Relaxed crystal structures

Pt4PbSb3 (Imm2), relaxed in r2SCAN:
{"group": "Imm2", "cell": {"a": 4.219, "b": 11.037, "c": 7.295}, "sites": [["Pt", "4d", 0, 0.124, 0], ["Pt", "4d", 0, 0.3709, 0.0309], ["Pb", "2a", 0, 0, 0.3523], ["Sb", "2b", 0, 0.5, 0.3446], ["Sb", "4d", 0, 0.2588, 0.6815]]}

PtPb4 (P4/nbm), relaxed in r2SCAN:
{"group": "P4/nbm", "origin": 1, "cell": {"a": 6.741, "c": 6.067}, "sites": [["Pt", "2a", 0, 0, 0], ["Pb", "8m", 0.1747, 0.6747, 0.2517]]}

Pt4PbSb7 (R3), relaxed in r2SCAN:
{"group": "R3", "cell": {"a": 9.306, "c": 11.181}, "sites": [["Pt", "3a", 0, 0, 0], ["Pt", "9b", 0.171, 0.3416, 0.3308], ["Pb", "3a", 0, 0, 0.3685], ["Sb", "3a", 0, 0, 0.6265], ["Sb", "9b", 0.9153, 0.3319, 0.2072], ["Sb", "9b", 0.0824, 0.6673, 0.7908]]}
